Relaxed structures: P42/mnm MgF2(100) on I4/mmm Sr4P2O(101)

6 cells of MgF2(100) on 2 of Sr4P2O(101), with [001] along [1-1-1]; the film is strained by +0.8% and −4.9% in the plane and +2.0% along its normal. The learned potential PET-MAD placed the film on the substrate, for up to three pairs of terminations. DFT then relaxed up to 6 Å on each side of the interface, with the rest of the substrate held and the rest of the film rigid, and the same atoms of each slab alone.

The interface (96 F, 48 Mg, 10 O, 20 P and 40 Sr atoms), relaxed in r2SCAN+rVV10:
214
Lattice="2.398 8.3265 0 -9.592 0 0 0 0 56" pbc="T T F"
Sr -7.199 6.709 7.214
Sr -2.403 6.709 7.214
O -4.801 7.309 7.366
O -0.005 7.309 7.366
Sr -7.2 1.104 8.496
Sr -2.404 1.104 8.496
P -7.194 4.094 9.115
P -2.398 4.094 9.115
Sr -4.796 5.967 9.411
Sr 0 5.967 9.411
P -7.199 8.296 10.132
P -2.403 8.296 10.132
Sr -4.798 2.881 11.118
Sr -0.002 2.881 11.118
Sr -7.194 5.599 11.835
O -4.796 5.609 11.836
Sr -2.399 5.599 11.835
O 0 5.609 11.836
Sr -4.796 8.198 12.625
Sr 0 8.198 12.625
P -7.194 2.771 13.497
P -2.398 2.771 13.497
Sr -4.796 4.834 14.118
Sr 0 4.834 14.118
P -7.194 6.898 14.738
P -2.398 6.898 14.738
Sr -4.796 1.471 15.61
Sr 0 1.471 15.61
Sr -7.194 4.144 16.414
O -4.796 4.144 16.414
Sr -2.398 4.144 16.414
O 0 4.144 16.414
Sr -4.796 6.816 17.218
Sr 0 6.816 17.218
P -7.194 1.39 18.09
P -2.398 1.39 18.09
Sr -4.796 3.453 18.71
Sr 0 3.453 18.71
P -7.194 5.516 19.331
P -2.398 5.516 19.331
Sr -4.796 0.09 20.203
Sr 0 0.09 20.203
Sr -7.194 2.762 21.007
O -4.796 2.762 21.007
Sr -2.398 2.762 21.007
O 0 2.762 21.007
Sr -4.796 5.435 21.811
Sr 0 5.435 21.811
P -7.194 0.008 22.683
P -2.398 0.008 22.683
Sr -4.796 2.072 23.303
Sr 0 2.072 23.303
P -7.224 4.169 23.863
P -2.413 4.191 23.857
Sr -2.368 7.123 24.719
Sr -7.272 7.119 24.766
Sr -2.41 1.439 25.622
Sr -7.181 1.271 25.68
O -4.794 1.529 25.713
O -0.01 1.47 25.654
Sr -4.959 4.085 26.127
Sr -0.056 4.062 26.155
P -5.166 6.925 27.128
P -0.164 7.072 27.106
Sr 0.011 0.93 28.078
P -2.212 3.13 28.24
Sr -4.553 1.261 28.297
P -7.175 2.839 28.261
Sr -2.691 6.001 28.52
Sr -7.582 5.685 28.709
F -5.72 0.008 30.149
F 0.296 4.613 30.263
F -0.256 1.485 30.46
F -4.829 2.627 30.504
F -3.941 5.631 30.524
Mg -6.678 1.992 30.627
Mg -1.125 3.271 30.592
F 1.308 7.129 30.561
Mg -5.022 4.305 31.39
Mg -4.293 7.308 31.45
Mg -1.45 0.454 31.525
Mg 0.079 5.944 31.566
F -7.441 0.696 31.962
F -2.18 2.163 32.013
F -6.694 3.521 31.979
F -1.465 4.871 32.012
F -5.76 6.163 32.102
F -0.569 7.673 32.133
F 0.505 2.73 32.813
F -4.704 1.325 32.903
F -3.905 4.119 32.899
F 1.309 5.53 32.922
F -3.082 6.888 32.862
F 2.12 8.249 32.918
Mg -8.507 1.098 33.652
Mg -3.332 2.414 33.651
Mg -7.741 3.797 33.657
Mg -2.495 5.191 33.693
Mg -6.857 6.579 33.729
Mg -1.752 8.035 33.709
F -2.705 0.754 34.528
F -7.137 2.152 34.546
F -6.343 4.888 34.542
F -1.128 6.32 34.511
F -5.495 7.724 34.506
F -1.962 3.526 34.554
F -5.339 0.055 35.207
F -0.144 1.453 35.169
F -4.539 2.844 35.18
F 0.634 4.238 35.159
F -3.758 5.628 35.153
F 1.467 6.999 35.184
Mg -1.492 0.348 36.042
Mg -5.888 1.736 36.042
Mg -0.692 3.123 36.042
Mg -5.088 4.511 36.042
Mg 0.107 5.899 36.042
Mg -4.289 7.287 36.042
F -7.184 0.613 36.961
F -1.989 2.001 36.961
F -6.385 3.389 36.961
F -1.189 4.776 36.961
F -5.586 6.164 36.961
F -0.39 7.552 36.961
F -4.584 1.308 37.46
F 0.611 2.696 37.46
F -3.785 4.084 37.46
F 1.411 5.472 37.46
F -2.985 6.859 37.46
F 2.21 8.247 37.46
Mg -8.486 1.043 38.38
Mg -3.29 2.43 38.38
Mg -7.686 3.818 38.38
Mg -2.491 5.206 38.38
Mg -6.887 6.594 38.38
Mg -1.691 7.981 38.38
F -2.795 0.777 39.301
F -7.191 2.164 39.301
F -1.995 3.552 39.301
F -6.392 4.94 39.301
F -1.196 6.328 39.301
F -5.592 7.715 39.301
F -5.395 0.083 39.796
F -0.199 1.47 39.796
F -4.596 2.858 39.796
F 0.6 4.246 39.796
F -3.796 5.634 39.796
F 1.399 7.021 39.796
Mg -1.492 0.348 40.719
Mg -5.888 1.736 40.719
Mg -0.692 3.123 40.719
Mg -5.088 4.511 40.719
Mg 0.107 5.899 40.719
Mg -4.289 7.287 40.719
F -7.184 0.613 41.639
F -1.989 2.001 41.639
F -6.385 3.389 41.639
F -1.189 4.776 41.639
F -5.586 6.164 41.639
F -0.39 7.552 41.639
F -4.584 1.308 42.137
F 0.611 2.696 42.137
F -3.785 4.084 42.137
F 1.411 5.472 42.137
F -2.985 6.859 42.137
F 2.21 8.247 42.137
Mg -8.486 1.043 43.058
Mg -3.29 2.43 43.058
Mg -7.686 3.818 43.058
Mg -2.491 5.206 43.058
Mg -6.887 6.594 43.058
Mg -1.691 7.981 43.058
F -2.778 0.77 43.966
F -7.174 2.158 43.966
F -1.979 3.546 43.966
F -6.375 4.933 43.966
F -1.179 6.321 43.966
F -5.576 7.709 43.966
F -5.368 0.076 44.515
F -0.172 1.464 44.515
F -4.568 2.851 44.515
F 0.627 4.239 44.515
F -3.769 5.627 44.515
F 1.426 7.014 44.515
Mg -1.498 0.351 45.409
Mg -5.894 1.738 45.409
Mg -0.698 3.126 45.409
Mg -5.095 4.514 45.409
Mg 0.101 5.902 45.409
Mg -4.295 7.29 45.409
F -7.241 0.631 46.288
F -2.046 2.019 46.288
F -6.442 3.407 46.288
F -1.246 4.794 46.288
F -5.643 6.182 46.288
F -0.447 7.57 46.288
F -4.699 1.35 46.933
F 0.496 2.738 46.933
F -3.9 4.125 46.933
F 1.296 5.513 46.933
F -3.1 6.901 46.933
F 2.095 8.289 46.933
Mg -8.442 1.039 47.769
Mg -3.247 2.427 47.769
Mg -7.643 3.815 47.769
Mg -2.447 5.203 47.769
Mg -6.843 6.59 47.769
Mg -1.648 7.978 47.769
F -3.053 0.867 48.789
F -7.449 2.254 48.789
F -2.253 3.642 48.789
F -6.649 5.03 48.789
F -1.454 6.418 48.789
F -5.85 7.805 48.789

The strained slab of P42/mnm MgF2(100) alone (96 F and 48 Mg atoms), relaxed in r2SCAN+rVV10:
144
Lattice="2.398 8.3265 0 -9.592 0 0 0 0 32" pbc="T T F"
F -5.645 0.172 6.784
F -0.45 1.559 6.784
F -4.846 2.947 6.784
F 0.35 4.335 6.784
F -4.047 5.723 6.784
F 1.149 7.11 6.784
Mg -1.47 0.352 7.777
Mg -5.866 1.74 7.777
Mg -0.671 3.127 7.777
Mg -5.067 4.515 7.777
Mg 0.129 5.903 7.777
Mg -4.268 7.291 7.777
F -7.319 0.663 8.612
F -2.124 2.05 8.612
F -6.52 3.438 8.612
F -1.324 4.826 8.612
F -5.72 6.214 8.612
F -0.525 7.601 8.612
F -4.67 1.335 9.264
F 0.526 2.723 9.264
F -3.87 4.111 9.264
F 1.325 5.498 9.264
F -3.071 6.886 9.264
F 2.125 8.274 9.264
Mg -8.514 1.053 10.132
Mg -3.319 2.441 10.132
Mg -7.715 3.829 10.132
Mg -2.519 5.216 10.132
Mg -6.916 6.604 10.132
Mg -1.72 7.992 10.132
F -2.789 0.777 11.03
F -7.186 2.165 11.03
F -1.99 3.553 11.03
F -6.386 4.94 11.03
F -1.191 6.328 11.03
F -5.587 7.716 11.03
F -5.391 0.083 11.59
F -0.195 1.47 11.59
F -4.591 2.858 11.59
F 0.604 4.246 11.59
F -3.792 5.634 11.59
F 1.404 7.021 11.59
Mg -1.512 0.356 12.492
Mg -5.908 1.744 12.492
Mg -0.712 3.131 12.492
Mg -5.109 4.519 12.492
Mg 0.087 5.907 12.492
Mg -4.309 7.295 12.492
F -7.204 0.621 13.411
F -2.009 2.009 13.411
F -6.405 3.397 13.411
F -1.21 4.784 13.411
F -5.606 6.172 13.411
F -0.41 7.56 13.411
F -4.604 1.316 13.91
F 0.591 2.704 13.91
F -3.805 4.092 13.91
F 1.391 5.48 13.91
F -3.006 6.867 13.91
F 2.19 8.255 13.91
Mg -8.506 1.051 14.83
Mg -3.31 2.438 14.83
Mg -7.707 3.826 14.83
Mg -2.511 5.214 14.83
Mg -6.907 6.602 14.83
Mg -1.712 7.989 14.83
F -2.815 0.785 15.751
F -7.211 2.172 15.751
F -2.016 3.56 15.751
F -6.412 4.948 15.751
F -1.216 6.336 15.751
F -5.613 7.723 15.751
F -5.415 0.091 16.246
F -0.22 1.478 16.246
F -4.616 2.866 16.246
F 0.58 4.254 16.246
F -3.817 5.642 16.246
F 1.379 7.029 16.246
Mg -1.512 0.356 17.169
Mg -5.908 1.744 17.169
Mg -0.712 3.131 17.169
Mg -5.109 4.519 17.169
Mg 0.087 5.907 17.169
Mg -4.309 7.295 17.169
F -7.204 0.621 18.088
F -2.009 2.009 18.088
F -6.405 3.397 18.088
F -1.21 4.784 18.088
F -5.606 6.172 18.088
F -0.41 7.56 18.088
F -4.604 1.316 18.587
F 0.591 2.704 18.587
F -3.805 4.092 18.587
F 1.391 5.48 18.587
F -3.006 6.867 18.587
F 2.19 8.255 18.587
Mg -8.506 1.051 19.508
Mg -3.31 2.438 19.508
Mg -7.707 3.826 19.508
Mg -2.511 5.214 19.508
Mg -6.907 6.602 19.508
Mg -1.712 7.989 19.508
F -2.798 0.778 20.416
F -7.195 2.166 20.416
F -1.999 3.554 20.416
F -6.395 4.941 20.416
F -1.2 6.329 20.416
F -5.596 7.717 20.416
F -5.388 0.084 20.965
F -0.192 1.472 20.965
F -4.589 2.859 20.965
F 0.607 4.247 20.965
F -3.789 5.635 20.965
F 1.406 7.023 20.965
Mg -1.518 0.359 21.859
Mg -5.914 1.746 21.859
Mg -0.719 3.134 21.859
Mg -5.115 4.522 21.859
Mg 0.081 5.91 21.859
Mg -4.316 7.298 21.859
F -7.262 0.639 22.738
F -2.066 2.027 22.738
F -6.462 3.415 22.738
F -1.267 4.802 22.738
F -5.663 6.19 22.738
F -0.467 7.578 22.738
F -4.719 1.358 23.383
F 0.476 2.746 23.383
F -3.92 4.133 23.383
F 1.276 5.521 23.383
F -3.121 6.909 23.383
F 2.075 8.297 23.383
Mg -8.462 1.047 24.219
Mg -3.267 2.435 24.219
Mg -7.663 3.823 24.219
Mg -2.467 5.211 24.219
Mg -6.864 6.598 24.219
Mg -1.668 7.986 24.219
F -3.073 0.875 25.239
F -7.469 2.262 25.239
F -2.273 3.65 25.239
F -6.67 5.038 25.239
F -1.474 6.426 25.239
F -5.87 7.813 25.239

The interface (96 F, 48 Mg, 10 O, 20 P and 40 Sr atoms), relaxed in r2SCAN+rVV10:
214
Lattice="2.398 8.3265 0 -9.592 0 0 0 0 56" pbc="T T F"
Sr -7.208 1.209 7.222
Sr -2.412 1.209 7.222
P -7.193 3.919 7.908
P -2.397 3.919 7.908
Sr -4.794 5.806 7.852
Sr 0.002 5.806 7.852
P -7.207 8.236 8.668
P -2.411 8.236 8.668
Sr -4.8 2.813 9.816
Sr -0.004 2.813 9.816
O -4.797 5.59 10.341
O -0.001 5.59 10.341
Sr -7.195 5.558 10.402
Sr -2.399 5.558 10.402
Sr -4.798 8.115 11.162
Sr -0.002 8.115 11.162
P -7.194 2.771 12.085
P -2.398 2.771 12.085
Sr -4.796 4.834 12.705
Sr 0 4.834 12.705
P -7.194 6.898 13.326
P -2.398 6.898 13.326
Sr -4.796 1.471 14.198
Sr 0 1.471 14.198
Sr -7.194 4.144 15.002
O -4.796 4.144 15.002
Sr -2.398 4.144 15.002
O 0 4.144 15.002
Sr -4.796 6.816 15.806
Sr 0 6.816 15.806
P -7.194 1.39 16.678
P -2.398 1.39 16.678
Sr -4.796 3.453 17.298
Sr 0 3.453 17.298
P -7.194 5.516 17.919
P -2.398 5.516 17.919
Sr -4.796 0.09 18.791
Sr 0 0.09 18.791
Sr -7.194 2.762 19.595
O -4.796 2.762 19.595
Sr -2.398 2.762 19.595
O 0 2.762 19.595
Sr -4.796 5.435 20.398
Sr 0 5.435 20.398
P -7.194 0.008 21.27
P -2.398 0.008 21.27
Sr -4.796 2.072 21.891
Sr 0 2.072 21.891
P -7.194 4.135 22.512
P -2.398 4.135 22.512
Sr -7.194 7.035 23.384
Sr -2.398 7.035 23.384
Sr -7.192 1.34 24.14
O -4.799 1.227 24.172
O -0.005 1.152 24.165
Sr -2.407 1.33 24.156
Sr -4.789 4.105 24.914
Sr -0.003 4.112 24.948
P -0.055 6.973 26.024
P -4.758 7.007 26.062
Sr -0.001 0.877 26.539
Sr -4.82 0.948 26.595
P -7.225 2.95 26.68
P -2.369 2.86 26.773
Sr -7.099 5.782 27.703
Sr -2.412 5.669 27.784
Sr -2.4 0.286 28.657
Sr -7.221 0.731 28.75
O 2.276 7.972 29.004
O -4.946 0.245 29.061
F -2.702 4.523 30.153
F -6.687 5.482 30.206
F -7.673 2.772 30.396
F -1.175 6.847 30.496
F -2.877 1.536 30.599
F -7.851 0.102 30.918
Mg -7.048 7.317 30.877
Mg -4.395 0.333 30.967
Mg -3.438 3.158 31.351
Mg -7.757 4.441 31.374
Mg -2.537 5.911 31.456
Mg -8.653 1.694 31.612
F -0.547 0.6 32.034
F -4.928 2.053 32.009
F 1.193 6.185 31.993
F -3.228 7.58 32.095
F 0.336 3.45 32.2
F -4 4.816 32.229
F -2.2 2.777 32.816
F -6.563 4.048 32.815
F -5.845 6.811 32.785
F -0.68 8.245 32.758
F -1.366 5.426 32.855
F -7.434 1.393 33.018
Mg -1.724 1.019 33.59
Mg -0.003 6.607 33.582
Mg -4.48 7.947 33.617
Mg -5.967 2.396 33.706
Mg -5.264 5.216 33.688
Mg -0.828 3.8 33.756
F -5.484 0.711 34.538
F -0.308 2.088 34.516
F 0.538 4.937 34.535
F -3.894 6.307 34.546
F 1.295 7.71 34.52
F -4.672 3.539 34.555
F -8.092 0.04 35.144
F -2.92 1.458 35.106
F -6.497 5.603 35.149
F -1.287 6.984 35.118
F -7.275 2.842 35.16
F -2.087 4.213 35.17
Mg -4.226 0.331 36.023
Mg -8.623 1.719 36.023
Mg -3.427 3.107 36.023
Mg -7.823 4.495 36.023
Mg -2.628 5.882 36.023
Mg -7.024 7.27 36.023
F -0.327 0.596 36.942
F -4.723 1.984 36.942
F 0.472 3.372 36.942
F -3.924 4.76 36.942
F 1.272 6.147 36.942
F -3.125 7.535 36.942
F -7.319 1.292 37.44
F -2.123 2.679 37.44
F -6.52 4.067 37.44
F -1.324 5.455 37.44
F -5.72 6.843 37.44
F -0.525 8.23 37.44
Mg -1.629 1.026 38.361
Mg -6.025 2.414 38.361
Mg -0.829 3.802 38.361
Mg -5.226 5.189 38.361
Mg -0.03 6.577 38.361
Mg -4.426 7.965 38.361
F -5.529 0.76 39.282
F -0.334 2.148 39.282
F -4.73 3.535 39.282
F 0.465 4.923 39.282
F -3.931 6.311 39.282
F 1.265 7.699 39.282
F -8.13 0.066 39.777
F -2.934 1.454 39.777
F -7.33 2.842 39.777
F -2.135 4.229 39.777
F -6.531 5.617 39.777
F -1.336 7.005 39.777
Mg -4.226 0.331 40.7
Mg -8.623 1.719 40.7
Mg -3.427 3.107 40.7
Mg -7.823 4.495 40.7
Mg -2.628 5.882 40.7
Mg -7.024 7.27 40.7
F -0.327 0.596 41.619
F -4.723 1.984 41.619
F 0.472 3.372 41.619
F -3.924 4.76 41.619
F 1.272 6.147 41.619
F -3.125 7.535 41.619
F -7.319 1.292 42.118
F -2.123 2.679 42.118
F -6.52 4.067 42.118
F -1.324 5.455 42.118
F -5.72 6.843 42.118
F -0.525 8.23 42.118
Mg -1.629 1.026 43.038
Mg -6.025 2.414 43.038
Mg -0.829 3.802 43.038
Mg -5.226 5.189 43.038
Mg -0.03 6.577 43.038
Mg -4.426 7.965 43.038
F -5.513 0.753 43.946
F -0.317 2.141 43.946
F -4.714 3.529 43.946
F 0.482 4.917 43.946
F -3.914 6.304 43.946
F 1.281 7.692 43.946
F -8.103 0.059 44.495
F -2.907 1.447 44.495
F -7.303 2.835 44.495
F -2.108 4.222 44.495
F -6.504 5.61 44.495
F -1.308 6.998 44.495
Mg -4.233 0.334 45.389
Mg -8.629 1.722 45.389
Mg -3.433 3.11 45.389
Mg -7.83 4.497 45.389
Mg -2.634 5.885 45.389
Mg -7.03 7.273 45.389
F -0.384 0.614 46.269
F -4.78 2.002 46.269
F 0.415 3.39 46.269
F -3.981 4.778 46.269
F 1.214 6.165 46.269
F -3.182 7.553 46.269
F -7.434 1.333 46.914
F -2.238 2.721 46.914
F -6.635 4.109 46.914
F -1.439 5.497 46.914
F -5.835 6.884 46.914
F -0.64 8.272 46.914
Mg -1.585 1.023 47.749
Mg -5.981 2.411 47.749
Mg -0.786 3.798 47.749
Mg -5.182 5.186 47.749
Mg 0.014 6.574 47.749
Mg -4.383 7.962 47.749
F -5.787 0.85 48.769
F -0.592 2.238 48.769
F -4.988 3.626 48.769
F 0.208 5.013 48.769
F -4.189 6.401 48.769
F 1.007 7.789 48.769
